Relaxed surfaces of Fe4AlGe (P3m1)

Miller indices refer to the conventional cell with roughly a = 4.1 Å, c = 5.0 Å. A slab's termination, or an adsorbate's site, needn't be the most stable one. Unless it was free, the lattice is the bulk crystal's, which may come from another functional.

A (0001) slab (4 Al, 16 Fe and 4 Ge atoms, net moment 30.6 μB), relaxed in RPBE with the first 13 atoms held:
24
Lattice="4.0829 0 0 0 7.0719 0 0 0 24.1635" pbc="T T F"
Fe 0 0.04 6.087
Ge 2.041 5.75 6.562
Ge 0 2.466 6.689
Fe 2.041 1.085 7.333
Fe 0 4.778 7.386
Fe 2.041 3.528 8.237
Fe 0 0.001 8.441
Fe 0 2.357 9.174
Fe 2.041 5.893 9.174
Al 2.041 1.179 9.87
Al 0 4.715 9.87
Fe 0 0 10.832
Fe 2.041 3.536 10.832
Ge 2.041 5.901 11.673
Ge 0 2.342 11.776
Fe 2.041 1.159 12.42
Fe 0 4.724 12.44
Fe 2.041 3.526 13.269
Fe 0 0.031 13.462
Fe 2.041 5.816 14.099
Fe 0 2.49 14.355
Al 2.041 1.035 14.948
Al 0 4.981 15.065
Fe 2.041 3.529 15.603

A (0001) slab with O added as an adsorbate (8 Al, 32 Fe, 8 Ge and 1 O atoms, net moment 61.6 μB), relaxed in RPBE with the first 26 atoms held:
49
Lattice="4.0829 7.0719 0 -4.0829 7.0719 0 0 0 24.1635" pbc="T T F"
Fe 0 0.04 6.087
Fe 0 7.112 6.087
Ge -2.041 5.75 6.562
Ge 2.041 5.75 6.562
Ge 0 2.466 6.689
Ge 0 9.537 6.689
Fe -2.041 8.157 7.333
Fe 2.041 8.157 7.333
Fe 0 4.778 7.386
Fe 0 11.85 7.386
Fe -2.041 10.6 8.237
Fe 2.041 10.6 8.237
Fe 0 0.001 8.441
Fe 0 7.073 8.441
Fe 0 2.357 9.174
Fe -2.041 5.893 9.174
Fe 2.041 5.893 9.174
Fe 0 9.429 9.174
Al 0 4.715 9.87
Al -2.041 8.251 9.87
Al 2.041 8.251 9.87
Al 0 11.786 9.87
Fe 0 0 10.832
Fe -2.041 3.536 10.832
Fe 2.041 3.536 10.832
Fe 0 7.072 10.832
Ge -2.037 5.909 11.663
Ge 2.048 5.888 11.669
Ge -0.003 9.421 11.738
Ge 0.009 2.356 11.823
Fe -0.001 4.746 12.424
Fe 2.04 8.223 12.41
Fe -2.036 8.244 12.496
Fe 0.025 11.789 12.468
Fe -1.991 3.494 13.276
Fe 2.033 3.553 13.269
Fe -0.001 0.042 13.428
Fe 0.002 7.128 13.443
Fe -2.05 5.796 14.069
Fe 2.05 5.84 14.09
Fe 0.006 9.616 14.288
Fe -0.002 2.453 14.566
Al 1.952 8.12 14.933
Al -0.004 5.018 15.011
Al -1.92 7.965 15.041
Al -0.001 12.157 15.102
Fe 2.069 3.634 15.631
Fe 1.99 10.652 15.589
O -2.859 9.069 16.101

A (0001) slab (8 Al, 32 Fe and 8 Ge atoms, net moment 61.5 μB), relaxed in RPBE with the first 26 atoms held:
48
Lattice="4.0829 7.0719 0 -4.0829 7.0719 0 0 0 24.1635" pbc="T T F"
Fe 0 0.04 6.087
Fe 0 7.112 6.087
Ge -2.041 5.75 6.562
Ge 2.041 5.75 6.562
Ge 0 2.466 6.689
Ge 0 9.537 6.689
Fe -2.041 8.157 7.333
Fe 2.041 8.157 7.333
Fe 0 4.778 7.386
Fe 0 11.85 7.386
Fe -2.041 10.6 8.237
Fe 2.041 10.6 8.237
Fe 0 0.001 8.441
Fe 0 7.073 8.441
Fe 0 2.357 9.174
Fe -2.041 5.893 9.174
Fe 2.041 5.893 9.174
Fe 0 9.429 9.174
Al 0 4.715 9.87
Al -2.041 8.251 9.87
Al 2.041 8.251 9.87
Al 0 11.786 9.87
Fe 0 0 10.832
Fe -2.041 3.536 10.832
Fe 2.041 3.536 10.832
Fe 0 7.072 10.832
Ge -2.042 5.902 11.677
Ge 2.044 5.901 11.677
Ge 0.001 2.34 11.777
Ge 0.001 9.414 11.778
Fe 0.001 4.725 12.439
Fe -2.04 8.231 12.422
Fe 2.042 8.231 12.42
Fe 0.002 11.796 12.442
Fe -2.039 10.597 13.271
Fe 2.044 10.597 13.271
Fe 0.002 0.03 13.465
Fe 0.002 7.102 13.462
Fe -2.04 5.814 14.104
Fe 2.043 5.814 14.103
Fe 0.003 2.487 14.359
Fe 0.002 9.562 14.357
Al -2.038 8.104 14.95
Al 2.043 8.106 14.949
Al 0.002 4.979 15.065
Al 0.001 12.051 15.067
Fe -2.041 10.597 15.605
Fe 2.044 10.599 15.605
